Relaxed structures: AuAl2 with Ga on 4 of 14 Al sites

The cell and atoms relaxed within their starting symmetry. The learned potential PET-MAD chose the sites of any additives.

The crystal (Al10Au7Ga4), relaxed in r2SCAN:
21
Lattice="7.3737 0.0022 0.0032 -1.2268 7.2736 0.0069 -1.2263 -1.4479 7.1279" pbc="T T T"
Al 6.141 2.288 0.269
Ga 3.685 6.867 0.765
Au 3.661 1.883 1.006
Al 2.468 4.165 1.276
Al 1.229 1.448 1.789
Au 0.039 3.724 2.032
Ga -1.215 6.026 2.304
Ga 4.921 3.32 2.802
Au 3.662 5.631 3.072
Al 3.686 0.636 3.311
Al 1.226 5.201 3.826
Au 1.243 0.228 4.093
Al -0.001 2.501 4.33
Al 6.154 -0.203 4.833
Au 4.929 2.05 5.115
Ga 3.692 4.363 5.362
Al 2.461 1.677 5.856
Au 1.196 3.942 6.107
Al 1.237 -1.031 6.362
Al -1.237 3.537 6.879
Au -1.197 -1.421 7.117
